Relaxed structures from a DFT study of the D513 Ni2Al3(11-20) / 7 atomic planes of N-terminated rock-salt TiN(111) / D513 Ni2Al3(11-20) junction

They can include metastable forms and reference structures, such as a clean host or a free molecule. Learned potentials proposed many of the starting structures, and made any amorphous part.

The stack (90 Al, 56 N, 60 Ni and 42 Ti atoms), relaxed in r2SCAN under constraints:
248
Lattice="4.9723 0 0 0 20.859 0 0 0 40" pbc="T T F"
Ni 0.365 1.805 6.5
Al 2.837 1.8 6.5
Al 1.094 4.121 6.5
Ni 1.823 6.437 6.5
Al 4.323 6.443 6.5
Ni 0.365 8.758 6.5
Al 2.837 8.753 6.5
Al 1.094 11.074 6.5
Ni 1.823 13.39 6.5
Al 4.323 13.396 6.5
Ni 0.365 15.711 6.5
Al 2.837 15.706 6.5
Al 1.094 18.027 6.5
Ni 1.823 20.343 6.5
Al 4.323 20.349 6.5
Al 1.094 0.645 8.49
Ni 1.823 2.961 8.49
Al 4.323 2.966 8.49
Ni 0.365 5.282 8.49
Al 2.837 5.276 8.49
Al 1.094 7.598 8.49
Ni 1.823 9.914 8.49
Al 4.323 9.919 8.49
Ni 0.365 12.235 8.49
Al 2.837 12.229 8.49
Al 1.094 14.551 8.49
Ni 1.823 16.867 8.49
Al 4.323 16.872 8.49
Ni 0.365 19.188 8.49
Al 2.837 19.182 8.49
Al 2.838 1.835 10.432
Al 4.373 6.395 10.42
Al 2.801 8.802 10.42
Al 4.349 13.383 10.387
Al 2.804 15.76 10.424
Ni 0.357 1.776 10.492
Al 1.095 4.123 10.503
Ni 1.87 6.457 10.507
Ni 0.339 8.747 10.493
Al 1.068 11.078 10.494
Ni 1.83 13.424 10.512
Ni 0.329 15.686 10.51
Al 1.047 18.034 10.49
Al 4.353 20.314 10.46
Ni 1.848 20.373 10.519
Al 2.755 12.234 12.331
Ni 1.939 2.925 12.447
Al 2.855 5.2 12.398
Ni 3.577 7.573 12.368
Al 4.392 9.897 12.409
Ni 3.628 14.533 12.368
Ni 1.835 16.852 12.422
Al 2.752 19.098 12.397
Ni 3.496 0.6 12.484
Al 4.435 2.951 12.47
Al 1.087 7.586 12.471
Ni 0.276 12.293 12.532
Al 4.329 16.866 12.513
Al 1.027 0.647 12.551
Ni 0.35 5.316 12.583
Ni 1.879 9.895 12.569
Al 1.14 14.588 12.59
Ni 0.272 19.158 12.617
Ni 3.595 11.21 14.178
Ni 1.818 20.199 14.424
Ni 3.862 4.179 14.482
Al 4.16 13.583 14.581
Al 3.994 1.24 14.717
Al 1.467 2.781 14.719
Al 1.476 5.691 14.71
Al 4 7.234 14.677
Al 1.289 11.682 14.686
Al 1.6 17.477 14.691
Al 4.093 19.107 14.742
Al 1.655 8.91 14.75
N 0.709 7.269 15.637
N 0.651 1.35 15.739
N 3.14 2.685 15.716
N 3.152 5.808 15.713
N 0.746 4.258 15.761
N 3.188 8.634 15.817
N 0.768 10.207 15.843
N 0.68 13.139 15.802
N 3.2 17.724 15.772
N 0.728 19.075 15.763
N 3.275 20.62 15.751
N 3.131 11.749 15.885
N 3.279 14.619 15.904
N 0.796 16.228 15.903
Ti 2.483 16.123 16.945
Ti 2.328 1.233 17.022
Ti 4.815 2.803 17.036
Ti 2.44 4.252 16.993
Ti 4.843 5.733 17.043
Ti 4.839 8.756 17.009
Ti 2.387 13.212 16.977
Ti 4.966 14.741 16.96
Ti 4.878 17.614 17.028
Ti 2.356 19.171 17.045
Ti 4.908 20.639 17.035
Ti 2.33 7.247 17.089
Ti 2.429 10.227 17.085
Ti 4.836 11.684 17.08
N 4.033 1.276 18.233
N 1.558 2.773 18.22
N 4.042 4.261 18.239
N 1.591 14.683 18.25
N 4.074 16.163 18.248
N 1.552 5.73 18.251
N 4.048 7.235 18.252
N 1.557 8.72 18.275
N 4.061 10.204 18.293
N 1.57 11.699 18.281
N 4.069 13.184 18.268
N 1.575 17.661 18.26
N 4.044 19.149 18.254
N 1.552 20.639 18.252
Ti 3.235 5.722 19.444
Ti 0.75 1.263 19.464
Ti 3.24 2.789 19.488
Ti 0.719 4.262 19.478
Ti 3.262 8.709 19.518
Ti 0.741 10.182 19.507
Ti 3.23 11.708 19.532
Ti 0.78 13.176 19.536
Ti 3.244 14.656 19.49
Ti 0.749 16.181 19.485
Ti 3.232 17.649 19.51
Ti 0.737 19.174 19.505
Ti 3.201 20.654 19.459
Ti 0.746 7.248 19.551
N 2.411 1.272 20.714
N 4.892 2.767 20.703
N 2.424 4.252 20.72
N 4.905 5.736 20.743
N 2.428 7.241 20.745
N 2.429 13.191 20.743
N 4.909 14.681 20.741
N 2.405 16.169 20.735
N 4.879 17.667 20.747
N 2.39 19.146 20.745
N 4.884 20.646 20.727
N 4.912 8.71 20.756
N 2.422 10.198 20.775
N 4.92 11.694 20.762
Ti 4.117 1.287 21.916
Ti 1.552 2.744 21.91
Ti 1.65 5.724 21.907
Ti 1.624 14.658 21.95
Ti 4.114 4.215 21.986
Ti 4.11 7.238 21.952
Ti 1.541 8.718 22.003
Ti 4.138 10.168 21.959
Ti 1.652 11.738 21.973
Ti 4.044 13.19 21.961
Ti 4.075 16.216 21.967
Ti 1.498 17.707 22.05
Ti 3.987 19.089 22.034
Ti 1.593 20.618 22.019
N 0.85 1.224 23.108
N 3.185 17.602 23.092
N 0.701 19.21 23.091
N 3.213 2.763 23.153
N 0.793 4.337 23.178
N 3.235 8.713 23.234
N 0.706 13.209 23.245
N 3.253 14.755 23.232
N 0.78 16.105 23.224
N 3.301 20.69 23.194
N 0.829 7.162 23.283
N 0.84 10.285 23.279
N 3.329 11.62 23.257
N 3.272 5.702 23.358
Al 2.325 4.06 24.245
Al 2.693 1.289 24.31
Al 4.953 5.736 24.319
Al 2.505 7.279 24.285
Al 2.513 10.19 24.276
Al 4.959 11.73 24.279
Al 4.86 14.722 24.253
Al 2.381 16.353 24.304
Al 4.789 20.24 24.417
Ni 0.12 8.788 24.514
Ni 2.164 13.628 24.57
Ni 0.385 1.755 24.816
Ni 2.103 3.071 26.425
Ni 3.633 7.65 26.413
Al 2.955 12.32 26.444
Ni 3.71 14.666 26.379
Al 2.841 19.237 26.406
Ni 3.705 0.673 26.464
Al 2.895 5.38 26.525
Ni 2.044 10.041 26.548
Al 4.519 10.015 26.525
Ni 0.485 12.366 26.513
Al 4.625 16.959 26.483
Al 4.562 3.069 26.586
Ni 0.405 5.393 26.627
Al 1.127 7.766 26.598
Al 1.231 14.726 26.598
Ni 2.147 16.972 26.574
Ni 0.353 19.292 26.628
Al 1.227 0.731 26.664
Al 2.914 1.888 28.501
Ni 3.644 4.218 28.502
Ni 2.113 6.509 28.488
Al 2.888 8.843 28.493
Ni 3.625 11.19 28.503
Ni 2.134 13.451 28.476
Al 4.602 13.511 28.535
Al 2.935 15.79 28.505
Ni 3.653 18.138 28.485
Ni 2.152 20.4 28.483
Al 1.182 4.163 28.575
Al 4.582 6.57 28.575
Al 1.144 11.131 28.564
Al 1.178 18.064 28.571
Al 4.605 20.442 28.608
Al 1.146 0.736 30.505
Ni 3.618 0.731 30.505
Al 4.632 3.046 30.505
Ni 2.16 3.052 30.505
Al 2.889 5.368 30.505
Al 1.146 7.689 30.505
Ni 3.618 7.684 30.505
Ni 2.16 10.005 30.505
Al 4.632 9.999 30.505
Al 2.889 12.321 30.505
Al 1.146 14.642 30.505
Ni 3.618 14.637 30.505
Ni 2.16 16.958 30.505
Al 4.632 16.952 30.505
Al 2.889 19.274 30.505
Al 2.889 1.891 32.495
Al 1.146 4.213 32.495
Ni 3.618 4.207 32.495
Ni 2.16 6.528 32.495
Al 4.632 6.522 32.495
Al 2.889 8.844 32.495
Al 1.146 11.166 32.495
Ni 3.618 11.16 32.495
Ni 2.16 13.481 32.495
Al 4.632 13.475 32.495
Al 2.889 15.797 32.495
Al 1.146 18.119 32.495
Ni 3.618 18.113 32.495
Ni 2.16 20.434 32.495
Al 4.632 20.428 32.495

The stack (90 Al, 56 N, 60 Ni and 42 Ti atoms), relaxed in r2SCAN under constraints:
248
Lattice="4.9723 0 0 0 20.859 0 0 0 40" pbc="T T F"
Al 0.303 1.6 6.5
Ni 2.803 1.605 6.5
Al 3.532 3.921 6.5
Al 1.789 6.243 6.5
Ni 4.261 6.237 6.5
Al 0.303 8.553 6.5
Ni 2.803 8.558 6.5
Al 3.532 10.874 6.5
Al 1.789 13.196 6.5
Ni 4.261 13.19 6.5
Al 0.303 15.506 6.5
Ni 2.803 15.511 6.5
Al 3.532 17.827 6.5
Al 1.789 20.149 6.5
Ni 4.261 20.143 6.5
Al 3.532 0.445 8.49
Al 1.789 2.766 8.49
Ni 4.261 2.761 8.49
Al 0.303 5.076 8.49
Ni 2.803 5.082 8.49
Al 3.532 7.398 8.49
Al 1.789 9.719 8.49
Ni 4.261 9.714 8.49
Al 0.303 12.029 8.49
Ni 2.803 12.035 8.49
Al 3.532 14.351 8.49
Al 1.789 16.672 8.49
Ni 4.261 16.667 8.49
Al 0.303 18.982 8.49
Ni 2.803 18.988 8.49
Al 0.284 1.594 10.448
Al 0.219 8.578 10.389
Al 1.808 13.171 10.409
Al 0.278 15.561 10.447
Al 1.824 20.133 10.404
Ni 2.791 1.573 10.511
Al 3.599 3.905 10.488
Al 1.799 6.178 10.485
Ni 2.733 8.523 10.511
Al 3.509 10.866 10.487
Ni 4.258 13.235 10.478
Ni 2.779 15.48 10.505
Al 3.528 17.793 10.475
Ni 4.302 20.142 10.468
Ni 4.278 6.259 10.559
Al 1.741 9.804 12.312
Al 0.227 12.054 12.298
Al 0.315 18.9 12.318
Al 1.833 2.791 12.371
Ni 0.835 7.553 12.419
Ni 2.684 12.014 12.422
Ni 1.045 14.361 12.395
Ni 2.791 19.002 12.373
Al 3.637 0.39 12.493
Ni 2.845 4.983 12.46
Al 1.921 16.685 12.474
Ni 1.147 0.411 12.553
Ni 4.316 2.736 12.616
Al 0.331 5.093 12.601
Al 3.351 7.377 12.588
Al 3.504 14.341 12.579
Ni 4.392 16.633 12.578
Ni 4.227 9.74 12.699
Ni 1.873 6.286 14.237
Ni 2.717 1.504 14.372
Ni 2.903 15.669 14.555
Al 0.434 2.42 14.718
Al 2.967 4.024 14.673
Al 0.386 8.282 14.67
Al 0.457 14.238 14.686
Al 0.403 17.17 14.696
Al 3 18.744 14.677
Al 0.467 20.335 14.704
Al 3.046 9.833 14.77
Al 0.417 11.292 14.752
N 1.316 9.809 15.624
N 1.293 18.748 15.588
N 1.248 0.896 15.735
N 1.195 12.765 15.744
N 1.223 15.758 15.709
N 3.803 2.438 15.776
N 1.322 3.785 15.776
N 3.818 8.408 15.83
N 3.817 11.22 15.847
N 3.83 14.292 15.813
N 3.797 17.342 15.761
N 3.827 20.171 15.751
N 3.729 5.308 15.879
N 1.236 6.942 15.855
Ti 4.517 6.779 16.923
Ti 2.129 14.255 16.912
Ti 4.566 0.878 17.03
Ti 2.154 2.356 17.043
Ti 4.616 3.901 17.023
Ti 2.039 5.385 16.955
Ti 2.135 8.301 17.027
Ti 2.127 11.366 17.022
Ti 4.537 12.81 16.997
Ti 4.548 15.77 17.03
Ti 2.136 17.237 17
Ti 2.157 20.278 17.002
Ti 4.659 18.77 17.079
Ti 4.623 9.809 17.151
N 2.95 0.88 18.248
N 0.461 2.372 18.246
N 2.934 3.858 18.248
N 0.439 5.357 18.244
N 2.925 6.836 18.24
N 2.905 12.809 18.239
N 0.439 14.283 18.223
N 2.914 15.762 18.214
N 0.459 17.253 18.227
N 2.939 18.747 18.216
N 0.475 20.252 18.238
N 0.453 8.319 18.266
N 2.929 9.832 18.264
N 0.452 11.328 18.266
Ti 1.291 0.855 19.446
Ti 1.266 15.79 19.441
Ti 3.752 20.244 19.442
Ti 3.775 2.359 19.516
Ti 1.283 3.858 19.51
Ti 3.755 5.345 19.466
Ti 1.258 6.868 19.475
Ti 3.746 8.337 19.515
Ti 1.294 9.813 19.534
Ti 3.747 11.322 19.489
Ti 1.236 12.801 19.506
Ti 3.72 14.277 19.476
Ti 3.763 17.265 19.483
Ti 1.258 18.731 19.497
N 4.59 0.869 20.72
N 2.117 2.373 20.739
N 4.599 3.857 20.738
N 2.107 5.352 20.726
N 4.576 6.839 20.736
N 2.083 8.323 20.733
N 4.563 9.828 20.744
N 4.548 12.819 20.725
N 2.053 14.276 20.724
N 4.553 15.772 20.719
N 2.066 17.261 20.705
N 4.58 18.752 20.699
N 2.089 20.247 20.711
N 2.075 11.328 20.751
Ti 2.893 6.864 21.941
Ti 2.849 9.798 21.948
Ti 0.369 11.355 21.94
Ti 0.374 14.283 21.938
Ti 2.84 15.782 21.885
Ti 2.943 18.755 21.892
Ti 0.372 20.229 21.921
Ti 2.909 0.909 22.003
Ti 0.522 2.431 22.028
Ti 0.438 5.298 21.954
Ti 0.46 8.334 21.958
Ti 2.943 12.807 21.965
Ti 0.389 17.295 21.969
Ti 3.015 3.81 22.05
N 3.806 2.303 23.087
N 1.327 3.922 23.089
N 1.285 18.753 23.147
N 3.645 20.291 23.106
N 1.204 0.822 23.183
N 3.732 5.417 23.214
N 1.259 6.777 23.21
N 3.803 8.315 23.232
N 1.171 9.908 23.231
N 1.259 12.809 23.214
N 3.701 17.176 23.162
N 3.66 11.24 23.254
N 3.67 14.351 23.27
N 1.222 15.81 23.342
Al 4.634 6.797 24.245
Al 2.164 17.445 24.226
Al 2.136 5.165 24.304
Al 4.515 9.8 24.261
Al 1.987 11.332 24.256
Al 1.999 14.237 24.264
Al 4.512 15.783 24.299
Al 1.857 20.23 24.281
Al 4.692 1.256 24.401
Ni 4.413 12.678 24.514
Ni 2.373 7.842 24.568
Ni 4.169 19.723 24.793
Al 1.703 2.223 26.391
Ni 0.839 6.79 26.357
Al 1.583 9.148 26.43
Ni 0.912 13.816 26.399
Ni 2.442 18.394 26.413
Al 4.89 4.501 26.465
Ni 4.055 9.093 26.486
Ni 2.507 11.426 26.521
Al 0.027 11.455 26.518
Al 1.656 16.087 26.507
Ni 0.844 20.79 26.45
Ni 4.189 2.174 26.616
Ni 2.397 4.491 26.564
Al 3.317 6.732 26.596
Al 3.414 13.709 26.575
Ni 4.146 16.076 26.621
Al 4.957 18.395 26.563
Al 3.321 20.729 26.647
Ni 2.394 1.063 28.468
Ni 0.891 3.324 28.47
Al 1.606 5.673 28.492
Ni 2.411 8.013 28.46
Al 4.916 7.957 28.52
Ni 0.922 10.276 28.488
Al 3.402 10.332 28.544
Al 1.666 12.621 28.476
Ni 2.433 14.955 28.472
Ni 0.901 17.244 28.487
Al 1.63 19.576 28.485
Al 4.912 1.02 28.593
Al 3.367 3.398 28.559
Al 4.937 14.891 28.561
Al 3.364 17.304 28.559
Al 1.657 2.19 30.489
Ni 2.386 4.506 30.489
Al 4.886 4.512 30.489
Ni 0.928 6.827 30.489
Al 3.4 6.822 30.489
Al 1.657 9.143 30.489
Ni 2.386 11.459 30.489
Al 4.886 11.465 30.489
Ni 0.928 13.78 30.489
Al 3.4 13.775 30.489
Al 1.657 16.096 30.489
Ni 2.386 18.412 30.489
Al 4.886 18.418 30.489
Ni 0.928 20.733 30.489
Al 3.4 20.728 30.489
Ni 2.386 1.03 32.48
Al 4.886 1.035 32.48
Al 3.4 3.345 32.48
Ni 0.928 3.351 32.48
Al 1.657 5.667 32.48
Ni 2.386 7.983 32.48
Al 4.886 7.988 32.48
Ni 0.928 10.304 32.48
Al 3.4 10.298 32.48
Al 1.657 12.62 32.48
Ni 2.386 14.936 32.48
Al 4.886 14.941 32.48
Ni 0.928 17.257 32.48
Al 3.4 17.251 32.48
Al 1.657 19.573 32.48

One of the parted halves (45 Al, 56 N, 30 Ni and 42 Ti atoms), relaxed in r2SCAN with the first 30 atoms held:
173
Lattice="4.9723 0 0 0 20.859 0 0 0 40" pbc="T T F"
Al 0.303 1.6 6.5
Ni 2.803 1.605 6.5
Al 3.532 3.921 6.5
Al 1.789 6.243 6.5
Ni 4.261 6.237 6.5
Al 0.303 8.553 6.5
Ni 2.803 8.558 6.5
Al 3.532 10.874 6.5
Al 1.789 13.196 6.5
Ni 4.261 13.19 6.5
Al 0.303 15.506 6.5
Ni 2.803 15.511 6.5
Al 3.532 17.827 6.5
Al 1.789 20.149 6.5
Ni 4.261 20.143 6.5
Al 3.532 0.445 8.49
Al 1.789 2.766 8.49
Ni 4.261 2.761 8.49
Al 0.303 5.076 8.49
Ni 2.803 5.082 8.49
Al 3.532 7.398 8.49
Al 1.789 9.719 8.49
Ni 4.261 9.714 8.49
Al 0.303 12.029 8.49
Ni 2.803 12.035 8.49
Al 3.532 14.351 8.49
Al 1.789 16.672 8.49
Ni 4.261 16.667 8.49
Al 0.303 18.982 8.49
Ni 2.803 18.988 8.49
Al 0.279 1.608 10.44
Al 0.222 8.565 10.37
Al 1.814 13.129 10.445
Al 1.822 20.142 10.392
Ni 2.785 1.581 10.506
Al 3.592 3.916 10.481
Al 1.793 6.195 10.476
Ni 2.728 8.535 10.501
Al 3.56 10.882 10.489
Ni 4.282 13.214 10.501
Al 0.289 15.545 10.459
Ni 2.781 15.472 10.508
Al 3.541 17.797 10.475
Ni 4.302 20.157 10.466
Ni 4.275 6.265 10.553
Al 1.704 9.839 12.271
Al 0.309 18.937 12.319
Al 1.824 2.818 12.36
Ni 2.837 5.012 12.442
Ni 0.827 7.577 12.428
Ni 1.105 14.335 12.432
Ni 2.787 19.03 12.36
Ni 1.136 0.437 12.52
Al 3.621 0.417 12.493
Ni 4.19 9.692 12.544
Al 0.223 12.044 12.527
Ni 2.751 12.03 12.525
Al 3.576 14.379 12.525
Al 1.902 16.721 12.457
Ni 4.308 2.758 12.584
Al 0.331 5.123 12.6
Al 3.348 7.389 12.584
Ni 4.39 16.666 12.574
Ni 1.897 6.365 14.244
Ni 2.673 1.555 14.367
Ni 2.838 15.827 14.512
Al 0.377 8.527 14.639
Al 0.375 2.57 14.699
Al 2.9 4.126 14.654
Al 2.988 10.094 14.688
Al 2.825 12.93 14.722
Al 0.417 14.478 14.695
Al 0.336 17.353 14.69
Al 2.921 18.918 14.676
Al 0.393 20.494 14.689
N 1.217 18.926 15.583
N 1.166 1.062 15.712
N 3.723 2.606 15.735
N 1.242 3.951 15.732
N 3.765 8.628 15.737
N 1.299 9.932 15.679
N 3.745 14.39 15.71
N 1.164 15.962 15.717
N 3.745 20.352 15.727
N 3.635 5.487 15.81
N 1.168 7.115 15.79
N 3.642 11.52 15.788
N 1.25 13.082 15.774
N 3.725 17.514 15.753
Ti 1.97 5.574 16.904
Ti 4.461 6.987 16.861
Ti 4.483 1.058 17.007
Ti 2.066 2.533 17.013
Ti 4.532 4.09 16.975
Ti 2.082 8.507 16.957
Ti 4.578 10.049 16.994
Ti 1.992 11.488 16.989
Ti 4.551 12.944 16.995
Ti 2.08 14.508 17.022
Ti 4.485 15.96 17.022
Ti 2.064 17.431 17.016
Ti 2.079 20.454 17.001
Ti 4.577 18.952 17.071
N 2.869 1.058 18.232
N 0.369 2.558 18.213
N 2.844 4.042 18.205
N 0.356 5.541 18.182
N 2.856 7.024 18.178
N 0.379 8.524 18.189
N 2.875 10.016 18.205
N 0.383 11.51 18.233
N 2.868 12.994 18.222
N 0.383 14.481 18.225
N 2.872 15.97 18.246
N 0.393 17.451 18.239
N 2.875 18.947 18.226
N 0.395 20.432 18.231
Ti 1.209 1.051 19.442
Ti 3.665 5.541 19.419
Ti 1.18 7.033 19.416
Ti 3.69 2.532 19.486
Ti 1.196 4.043 19.481
Ti 3.686 8.521 19.462
Ti 1.209 10.028 19.46
Ti 3.699 11.506 19.454
Ti 1.2 12.976 19.478
Ti 3.689 14.494 19.507
Ti 1.222 15.977 19.472
Ti 3.698 17.444 19.466
Ti 1.204 18.946 19.529
Ti 3.69 20.443 19.468
N 4.509 1.076 20.626
N 2.022 2.575 20.609
N 4.505 4.053 20.593
N 2.008 5.54 20.585
N 4.498 7.032 20.582
N 2.024 8.512 20.586
N 4.51 9.996 20.6
N 2.024 11.496 20.622
N 4.514 12.991 20.628
N 2.033 14.473 20.634
N 4.515 15.961 20.639
N 2.029 17.466 20.637
N 4.528 18.951 20.64
N 2.03 20.432 20.633
Ti 2.888 4.052 22.141
Ti 0.401 5.542 22.126
Ti 2.886 7.031 22.121
Ti 0.401 8.519 22.131
Ti 2.892 10.008 22.144
Ti 2.897 1.07 22.162
Ti 0.406 2.56 22.154
Ti 0.41 11.499 22.158
Ti 2.896 12.987 22.166
Ti 0.411 14.478 22.17
Ti 2.901 15.966 22.177
Ti 0.413 17.459 22.178
Ti 2.899 18.949 22.175
Ti 0.412 20.437 22.171
N 1.201 4.06 22.942
N 3.687 5.546 22.929
N 1.201 7.029 22.927
N 3.688 8.512 22.936
N 1.204 9.998 22.946
N 1.209 1.078 22.961
N 3.69 2.57 22.954
N 3.694 11.489 22.956
N 1.208 12.982 22.968
N 3.696 14.473 22.976
N 1.212 15.965 22.975
N 3.697 17.459 22.977
N 1.211 18.952 22.981
N 3.695 20.444 22.972

One of the parted halves (45 Al and 30 Ni atoms), relaxed in r2SCAN with the first 30 atoms held:
75
Lattice="4.9723 0 0 0 20.859 0 0 0 40" pbc="T T F"
Ni 0.489 1.031 30.405
Al 2.961 1.026 30.405
Al 1.218 3.347 30.405
Ni 1.947 5.663 30.405
Al 4.447 5.669 30.405
Ni 0.489 7.984 30.405
Al 2.961 7.979 30.405
Al 1.218 10.3 30.405
Ni 1.947 12.616 30.405
Al 4.447 12.622 30.405
Ni 0.489 14.937 30.405
Al 2.961 14.932 30.405
Al 1.218 17.253 30.405
Ni 1.947 19.569 30.405
Al 4.447 19.575 30.405
Ni 1.947 2.187 32.395
Al 4.447 2.192 32.395
Ni 0.489 4.508 32.395
Al 2.961 4.502 32.395
Al 1.218 6.824 32.395
Ni 1.947 9.14 32.395
Al 4.447 9.145 32.395
Ni 0.489 11.461 32.395
Al 2.961 11.455 32.395
Al 1.218 13.777 32.395
Ni 1.947 16.093 32.395
Al 4.447 16.098 32.395
Ni 0.489 18.414 32.395
Al 2.961 18.408 32.395
Al 1.218 20.73 32.395
Al 1.219 6.824 24.411
Al 1.218 13.777 24.411
Al 1.217 20.73 24.411
Ni 1.922 2.206 24.519
Al 4.441 2.24 24.473
Ni 0.513 4.49 24.519
Al 2.968 4.455 24.474
Ni 1.922 9.159 24.519
Al 4.44 9.192 24.473
Ni 0.513 11.442 24.52
Al 2.968 11.408 24.474
Ni 1.922 16.112 24.52
Al 4.44 16.145 24.474
Ni 0.513 18.395 24.52
Al 2.967 18.362 24.474
Ni 0.481 1.018 26.449
Al 2.96 1.024 26.399
Ni 1.955 5.677 26.449
Al 4.449 5.671 26.4
Ni 0.481 7.971 26.449
Al 2.96 7.977 26.4
Ni 1.954 12.63 26.449
Al 4.448 12.623 26.4
Ni 0.48 14.924 26.449
Al 2.959 14.93 26.4
Ni 1.955 19.583 26.449
Al 4.448 19.577 26.401
Al 1.217 3.347 26.454
Al 1.218 10.3 26.454
Al 1.217 17.253 26.454
Ni 1.953 2.183 28.425
Al 4.442 2.19 28.416
Ni 0.483 4.512 28.424
Al 2.966 4.504 28.416
Al 1.218 6.824 28.422
Ni 1.953 9.135 28.425
Al 4.442 9.144 28.417
Ni 0.483 11.465 28.424
Al 2.966 11.457 28.417
Al 1.218 13.777 28.422
Ni 1.952 16.088 28.425
Al 4.442 16.096 28.416
Ni 0.483 18.418 28.425
Al 2.966 18.41 28.416
Al 1.218 20.73 28.422
